Relaxed structures from a DFT study of H2S adsorbed on bare monoclinic HfO2(-111)

They can include metastable forms and reference structures, such as a clean host or a free molecule. Learned potentials proposed many of the starting structures, and made any amorphous part.

A slab (H2Hf36O72S), relaxed in r2SCAN+rVV10 with the first 36 atoms held:
111
Lattice="11.8704 0 0 -4.9449 11.0328 0 0 0 26" pbc="T T F"
O 7.925 3.174 5
O 2.319 6.852 5
O -3.286 10.529 5
O 10.59 0.415 5.448
O 4.985 4.093 5.448
O -0.62 7.771 5.448
O 4.385 0.5 5.553
O -1.22 4.177 5.553
O 5.045 7.855 5.553
O 8.164 0.628 5.949
Hf 9.442 2.306 5.904
O 2.559 4.306 5.949
Hf 3.837 5.984 5.904
O -3.046 7.983 5.949
Hf -1.768 9.662 5.904
O 1.771 1.988 6.135
O 8.036 5.665 6.135
O 2.431 9.343 6.135
Hf 3.791 2.556 6.16
Hf -1.815 6.234 6.16
Hf 4.451 9.911 6.16
Hf 6.25 0.095 6.445
Hf 0.579 0.316 6.425
Hf 0.645 3.773 6.445
Hf 6.844 3.994 6.425
Hf 6.91 7.45 6.445
Hf 1.239 7.671 6.425
O 5.826 2.099 6.943
O 0.221 5.776 6.943
O 6.486 9.454 6.943
O -0.571 2.208 7.154
O 5.695 5.886 7.154
O 0.089 9.564 7.154
O 8.513 3.061 7.492
O 2.908 6.738 7.492
O -2.697 10.416 7.492
O 3.737 2.889 8.134
O -1.874 6.58 8.134
O 4.392 10.243 8.122
O 6.632 0.187 8.492
O 1.035 3.855 8.5
O 7.296 7.513 8.497
O 0.227 0.27 8.732
O 6.501 3.947 8.73
O 0.886 7.618 8.731
Hf 5.479 2.018 9.035
Hf -0.127 5.708 9.031
Hf 6.167 9.376 9.038
O 4.208 0.432 9.213
O -1.389 4.109 9.189
O 4.887 7.778 9.235
Hf -0.279 2.24 9.277
Hf 5.972 5.913 9.278
Hf 0.379 9.603 9.274
Hf 8.546 3.527 9.475
Hf 2.929 7.214 9.486
Hf -2.687 10.868 9.525
O 9.643 1.681 9.573
O 4.028 5.345 9.551
O -1.549 9.027 9.584
Hf 8.37 0.08 9.726
Hf 2.767 3.751 9.746
Hf -2.843 7.471 9.761
O 2.428 9.19 10.034
O 1.77 1.827 10.06
O 8.039 5.513 10.065
O -3.982 9.27 10.25
O 7.224 1.928 10.277
O 1.616 5.598 10.282
O 4.539 2.909 10.649
O -1.098 6.558 10.642
O 5.157 10.262 10.599
O -0.247 2.738 11.284
O 5.985 6.266 11.325
O 0.44 10.132 11.268
O 8.821 3.589 11.605
O 3.255 7.235 11.599
O -2.403 10.905 11.672
O 8.046 0.011 11.825
O 2.442 3.679 11.838
O -3.2 7.351 11.858
Hf 7.769 5.395 12.238
Hf 1.422 1.755 12.344
Hf 7.617 2.01 12.331
Hf 2.01 5.668 12.333
Hf 2.062 9.16 12.344
Hf -3.587 9.345 12.504
O 0.172 0.112 12.56
Hf 4.484 3.229 12.621
Hf -1.111 6.902 12.606
O 0.916 7.462 12.584
O 6.276 8.769 12.607
Hf 5.126 10.565 12.564
O 6.518 3.827 12.715
O 5.715 1.495 12.828
Hf 4.998 7.181 12.793
Hf -1.16 3.453 12.891
O 0.121 5.147 12.88
Hf -0.523 10.828 12.865
O -1.535 8.897 13.059
O 9.477 1.623 13.208
O 3.888 5.301 13.239
O 3.293 1.696 13.308
O -2.334 5.344 13.317
O 3.92 9.021 13.322
O 0.343 2.575 13.778
O 1.017 9.978 13.769
O 6.659 6.351 13.857
H 7.181 6.993 14.378
S -3.59 9.146 15.036
H 7.018 9.501 15.342

A slab (H2Hf36O72S), relaxed in r2SCAN+rVV10 with the first 36 atoms held:
111
Lattice="11.8704 0 0 -4.9449 11.0328 0 0 0 26" pbc="T T F"
O 7.925 3.174 5
O 2.319 6.852 5
O -3.286 10.529 5
O 10.59 0.415 5.448
O 4.985 4.093 5.448
O -0.62 7.771 5.448
O 4.385 0.5 5.553
O -1.22 4.177 5.553
O 5.045 7.855 5.553
O 8.164 0.628 5.949
Hf 9.442 2.306 5.904
O 2.559 4.306 5.949
Hf 3.837 5.984 5.904
O -3.046 7.983 5.949
Hf -1.768 9.662 5.904
O 1.771 1.988 6.135
O 8.036 5.665 6.135
O 2.431 9.343 6.135
Hf 3.791 2.556 6.16
Hf -1.815 6.234 6.16
Hf 4.451 9.911 6.16
Hf 6.25 0.095 6.445
Hf 0.579 0.316 6.425
Hf 0.645 3.773 6.445
Hf 6.844 3.994 6.425
Hf 6.91 7.45 6.445
Hf 1.239 7.671 6.425
O 5.826 2.099 6.943
O 0.221 5.776 6.943
O 6.486 9.454 6.943
O -0.571 2.208 7.154
O 5.695 5.886 7.154
O 0.089 9.564 7.154
O 8.513 3.061 7.492
O 2.908 6.738 7.492
O -2.697 10.416 7.492
O 3.736 2.903 8.134
O -1.868 6.571 8.131
O 4.402 10.255 8.128
O 6.635 0.182 8.495
O 1.038 3.859 8.5
O 7.299 7.537 8.495
O 0.228 0.265 8.736
O 6.492 3.945 8.733
O 0.883 7.616 8.735
Hf 5.474 2.033 9.046
Hf -0.115 5.698 9.032
Hf 6.148 9.378 9.032
O 4.21 0.429 9.185
O -1.391 4.109 9.187
O 4.87 7.79 9.176
Hf -0.281 2.245 9.274
Hf 5.975 5.92 9.271
Hf 0.374 9.6 9.269
Hf 8.542 3.538 9.494
Hf 2.932 7.221 9.494
Hf -2.671 10.896 9.502
O 9.65 1.671 9.583
O 4.043 5.355 9.594
O -1.567 9.025 9.58
Hf 8.372 0.078 9.732
Hf -2.836 7.436 9.739
Hf 2.785 3.747 9.767
O 8.024 5.516 10.047
O 2.419 9.2 10.029
O 1.762 1.841 10.053
O 7.229 1.917 10.263
O 1.618 5.593 10.281
O -3.992 9.271 10.279
O -1.096 6.553 10.647
O 5.174 10.227 10.648
O 4.506 2.866 10.661
O -0.251 2.744 11.28
O 6.024 6.459 11.27
O 0.404 10.096 11.276
O 8.844 3.579 11.613
O 3.214 7.275 11.606
O -2.387 10.92 11.614
O 8.032 0.007 11.822
O -3.18 7.362 11.834
O 2.441 3.689 11.871
Hf 1.413 1.788 12.346
Hf 7.605 2.009 12.305
Hf 7.681 5.456 12.306
Hf 1.99 5.704 12.325
Hf 2.066 9.153 12.337
Hf -3.603 9.363 12.33
O 6.481 3.802 12.491
O 0.212 0.119 12.612
Hf -1.151 6.906 12.616
O 0.865 7.484 12.613
Hf 5.124 10.587 12.614
Hf 4.46 3.225 12.702
Hf 5.054 7.171 12.845
O 5.71 1.483 12.858
Hf -1.187 3.479 12.87
O 0.083 5.165 12.858
O 6.367 8.831 12.882
Hf -0.53 10.834 12.869
O 9.467 1.606 13.218
O 3.839 5.364 13.221
O -1.738 8.961 13.224
O 3.261 1.65 13.327
O -2.356 5.367 13.326
O 3.927 9.048 13.317
O 0.323 2.596 13.773
O 6.537 6.199 13.782
O 0.987 9.959 13.771
H 5.868 4.894 14.812
S 5.099 3.866 15.353
H 6.148 3.073 15.639

A slab (H2Hf36O72S), relaxed in r2SCAN+rVV10 with the first 36 atoms held:
111
Lattice="11.8704 0 0 -4.9449 11.0328 0 0 0 26" pbc="T T F"
O 7.925 3.174 5
O 2.319 6.852 5
O -3.286 10.529 5
O 10.59 0.415 5.448
O 4.985 4.093 5.448
O -0.62 7.771 5.448
O 4.385 0.5 5.553
O -1.22 4.177 5.553
O 5.045 7.855 5.553
O 8.164 0.628 5.949
Hf 9.442 2.306 5.904
O 2.559 4.306 5.949
Hf 3.837 5.984 5.904
O -3.046 7.983 5.949
Hf -1.768 9.662 5.904
O 1.771 1.988 6.135
O 8.036 5.665 6.135
O 2.431 9.343 6.135
Hf 3.791 2.556 6.16
Hf -1.815 6.234 6.16
Hf 4.451 9.911 6.16
Hf 6.25 0.095 6.445
Hf 0.579 0.316 6.425
Hf 0.645 3.773 6.445
Hf 6.844 3.994 6.425
Hf 6.91 7.45 6.445
Hf 1.239 7.671 6.425
O 5.826 2.099 6.943
O 0.221 5.776 6.943
O 6.486 9.454 6.943
O -0.571 2.208 7.154
O 5.695 5.886 7.154
O 0.089 9.564 7.154
O 8.513 3.061 7.492
O 2.908 6.738 7.492
O -2.697 10.416 7.492
O 3.731 2.903 8.134
O -1.873 6.566 8.122
O 4.397 10.244 8.134
O 6.64 0.178 8.5
O 1.03 3.835 8.498
O 7.292 7.542 8.492
O 0.236 0.269 8.73
O 6.491 3.941 8.731
O 0.887 7.625 8.732
Hf 5.478 2.031 9.031
Hf -0.098 5.698 9.038
Hf 6.139 9.373 9.035
O 4.216 0.431 9.188
O -1.378 4.101 9.235
O 4.869 7.787 9.212
Hf -0.293 2.236 9.277
Hf 5.984 5.926 9.274
Hf 0.381 9.595 9.277
Hf 8.534 3.537 9.486
Hf 2.918 7.191 9.525
Hf -2.664 10.883 9.475
O 9.633 1.668 9.551
O 4.057 5.35 9.585
O -1.567 9.037 9.574
Hf 8.372 0.074 9.746
Hf -2.84 7.435 9.726
Hf 2.762 3.794 9.761
O 8.033 5.513 10.034
O 1.774 1.836 10.065
O 2.431 9.182 10.06
O 1.624 5.593 10.249
O 7.221 1.921 10.282
O -3.986 9.284 10.277
O 4.507 2.881 10.642
O -1.109 6.584 10.599
O 5.199 10.264 10.649
O -0.28 2.59 11.325
O 6.045 6.456 11.268
O 0.414 10.095 11.283
O 8.86 3.558 11.599
O -2.388 10.945 11.605
O 3.203 7.228 11.671
O 8.048 0.002 11.838
O -3.164 7.367 11.825
O 2.405 3.674 11.858
Hf 1.504 1.718 12.238
Hf 7.615 1.99 12.333
Hf 7.667 5.483 12.344
Hf 2.083 9.111 12.343
Hf -3.593 9.366 12.331
Hf 2.019 5.669 12.504
Hf 4.495 3.224 12.606
O 6.521 3.785 12.584
O 0.011 5.093 12.61
Hf -1.139 6.888 12.564
O 0.831 7.469 12.555
Hf 5.144 10.585 12.621
O 0.253 0.151 12.715
Hf -1.267 3.504 12.793
O 6.376 8.851 12.828
O 5.727 1.47 12.88
Hf 5.082 7.151 12.866
Hf -0.499 10.809 12.891
O 4.072 5.219 13.057
O 9.493 1.624 13.239
O -1.732 8.979 13.208
O 3.271 1.667 13.317
O -2.345 5.344 13.321
O 3.954 9.052 13.308
O 6.622 6.301 13.77
O 1.004 9.93 13.778
O 0.394 2.674 13.858
H 0.915 3.314 14.381
S 2.023 5.492 15.035
H 0.764 5.858 15.343

A slab (H2Hf36O72S), relaxed in r2SCAN+rVV10 with the first 36 atoms held:
111
Lattice="11.8704 0 0 -4.9449 11.0328 0 0 0 26" pbc="T T F"
O 7.925 3.174 5
O 2.319 6.852 5
O -3.286 10.529 5
O 10.59 0.415 5.448
O 4.985 4.093 5.448
O -0.62 7.771 5.448
O 4.385 0.5 5.553
O -1.22 4.177 5.553
O 5.045 7.855 5.553
O 8.164 0.628 5.949
Hf 9.442 2.306 5.904
O 2.559 4.306 5.949
Hf 3.837 5.984 5.904
O -3.046 7.983 5.949
Hf -1.768 9.662 5.904
O 1.771 1.988 6.135
O 8.036 5.665 6.135
O 2.431 9.343 6.135
Hf 3.791 2.556 6.16
Hf -1.815 6.234 6.16
Hf 4.451 9.911 6.16
Hf 6.25 0.095 6.445
Hf 0.579 0.316 6.425
Hf 0.645 3.773 6.445
Hf 6.844 3.994 6.425
Hf 6.91 7.45 6.445
Hf 1.239 7.671 6.425
O 5.826 2.099 6.943
O 0.221 5.776 6.943
O 6.486 9.454 6.943
O -0.571 2.208 7.154
O 5.695 5.886 7.154
O 0.089 9.564 7.154
O 8.513 3.061 7.492
O 2.908 6.738 7.492
O -2.697 10.416 7.492
O 3.732 2.904 8.134
O -1.873 6.568 8.123
O 4.397 10.244 8.134
O 6.64 0.177 8.5
O 1.03 3.836 8.497
O 7.293 7.542 8.492
O 0.236 0.269 8.731
O 6.491 3.941 8.73
O 0.887 7.624 8.733
Hf 5.478 2.03 9.031
Hf -0.099 5.699 9.041
Hf 6.139 9.373 9.035
O 4.215 0.432 9.187
O -1.379 4.102 9.233
O 4.868 7.787 9.211
Hf -0.293 2.236 9.277
Hf 5.985 5.925 9.271
Hf 0.381 9.595 9.277
Hf 8.534 3.536 9.486
Hf 2.918 7.19 9.526
Hf -2.664 10.884 9.476
O 9.633 1.667 9.551
O 4.058 5.349 9.585
O -1.567 9.038 9.574
Hf 8.372 0.074 9.745
Hf -2.838 7.435 9.729
Hf 2.762 3.794 9.759
O 8.034 5.513 10.033
O 1.773 1.838 10.065
O 2.43 9.181 10.06
O 7.22 1.92 10.281
O 1.624 5.591 10.254
O -3.986 9.283 10.277
O 4.508 2.882 10.643
O -1.109 6.585 10.603
O 5.197 10.261 10.649
O -0.281 2.595 11.321
O 6.049 6.456 11.263
O 0.414 10.099 11.281
O 8.856 3.555 11.599
O -2.389 10.947 11.605
O 3.207 7.224 11.671
O 8.046 0.002 11.836
O -3.162 7.367 11.828
O 2.411 3.677 11.857
Hf 1.499 1.721 12.241
Hf 7.612 1.99 12.332
Hf 7.67 5.482 12.343
Hf 2.081 9.111 12.339
Hf -3.592 9.367 12.331
Hf 2.022 5.661 12.506
O 0.837 7.468 12.549
Hf 4.492 3.23 12.607
O 6.517 3.789 12.583
O 0.01 5.092 12.605
Hf -1.135 6.888 12.572
Hf 5.142 10.586 12.62
O 0.251 0.149 12.706
Hf -1.268 3.502 12.795
O 6.376 8.853 12.83
O 5.722 1.476 12.883
Hf 5.088 7.157 12.853
Hf -0.501 10.811 12.889
O 4.061 5.234 13.088
O 9.488 1.621 13.237
O -1.731 8.983 13.207
O 3.269 1.673 13.318
O -2.347 5.341 13.318
O 3.951 9.05 13.308
O 0.379 2.656 13.85
O 6.62 6.301 13.766
O 1.005 9.934 13.774
H 0.881 3.312 14.385
S 1.652 5.371 15.018
H 2.908 5.262 15.48

A slab (H2Hf36O72S), relaxed in r2SCAN+rVV10 with the first 36 atoms held:
111
Lattice="11.8704 0 0 -4.9449 11.0328 0 0 0 26" pbc="T T F"
O 7.925 3.174 5
O 2.319 6.852 5
O -3.286 10.529 5
O 10.59 0.415 5.448
O 4.985 4.093 5.448
O -0.62 7.771 5.448
O 4.385 0.5 5.553
O -1.22 4.177 5.553
O 5.045 7.855 5.553
O 8.164 0.628 5.949
Hf 9.442 2.306 5.904
O 2.559 4.306 5.949
Hf 3.837 5.984 5.904
O -3.046 7.983 5.949
Hf -1.768 9.662 5.904
O 1.771 1.988 6.135
O 8.036 5.665 6.135
O 2.431 9.343 6.135
Hf 3.791 2.556 6.16
Hf -1.815 6.234 6.16
Hf 4.451 9.911 6.16
Hf 6.25 0.095 6.445
Hf 0.579 0.316 6.425
Hf 0.645 3.773 6.445
Hf 6.844 3.994 6.425
Hf 6.91 7.45 6.445
Hf 1.239 7.671 6.425
O 5.826 2.099 6.943
O 0.221 5.776 6.943
O 6.486 9.454 6.943
O -0.571 2.208 7.154
O 5.695 5.886 7.154
O 0.089 9.564 7.154
O 8.513 3.061 7.492
O 2.908 6.738 7.492
O -2.697 10.416 7.492
O 3.734 2.886 8.13
O -1.873 6.579 8.135
O 4.397 10.261 8.122
O 6.634 0.186 8.495
O 1.034 3.85 8.5
O 7.3 7.527 8.496
O 0.228 0.272 8.731
O 6.494 3.943 8.728
O 0.888 7.624 8.736
Hf 5.483 2.018 9.032
Hf -0.125 5.711 9.027
Hf 6.164 9.375 9.039
O 4.211 0.428 9.209
O -1.389 4.107 9.192
O 4.878 7.785 9.188
Hf -0.291 2.243 9.279
Hf 5.984 5.921 9.271
Hf 0.377 9.605 9.288
Hf 8.534 3.547 9.488
Hf 2.936 7.226 9.498
Hf -2.681 10.849 9.495
O 9.65 1.679 9.594
O 4.037 5.35 9.563
O -1.554 9.021 9.578
Hf 8.371 0.078 9.729
Hf 2.775 3.773 9.729
Hf -2.854 7.454 9.773
O 2.422 9.201 10.047
O 1.775 1.816 10.06
O 8.03 5.52 10.054
O 7.224 1.93 10.28
O 1.617 5.6 10.272
O -3.98 9.278 10.265
O 4.528 2.9 10.634
O -1.093 6.554 10.642
O 5.136 10.219 10.607
O -0.213 2.767 11.301
O 5.993 6.382 11.277
O 0.422 10.11 11.299
O 8.862 3.569 11.604
O 3.235 7.242 11.609
O -2.372 10.924 11.638
O 8.055 0.018 11.839
O 2.426 3.67 11.812
O -3.189 7.378 11.866
Hf 1.517 1.708 12.218
Hf 7.612 2.006 12.332
Hf 2.017 5.668 12.325
O 0.155 0.189 12.411
Hf 7.667 5.501 12.352
Hf 2.072 9.14 12.354
Hf -3.566 9.387 12.495
Hf 4.493 3.25 12.599
O 6.515 3.805 12.616
Hf -1.108 6.888 12.602
O 0.911 7.442 12.63
Hf 5.13 10.57 12.567
O 6.327 8.842 12.717
Hf -1.263 3.499 12.804
O 5.725 1.487 12.87
O 0.122 5.093 12.873
Hf 5.071 7.182 12.854
Hf -0.522 10.815 12.916
O -1.551 8.865 13.084
O 9.5 1.657 13.241
O 3.875 5.269 13.214
O 3.304 1.726 13.265
O -2.327 5.334 13.308
O 3.926 9.036 13.325
O 6.593 6.318 13.77
O 1.019 9.96 13.793
O 0.358 2.557 13.853
H 0.287 1.93 14.583
S -3.471 10.436 14.84
H -2.565 9.692 15.496
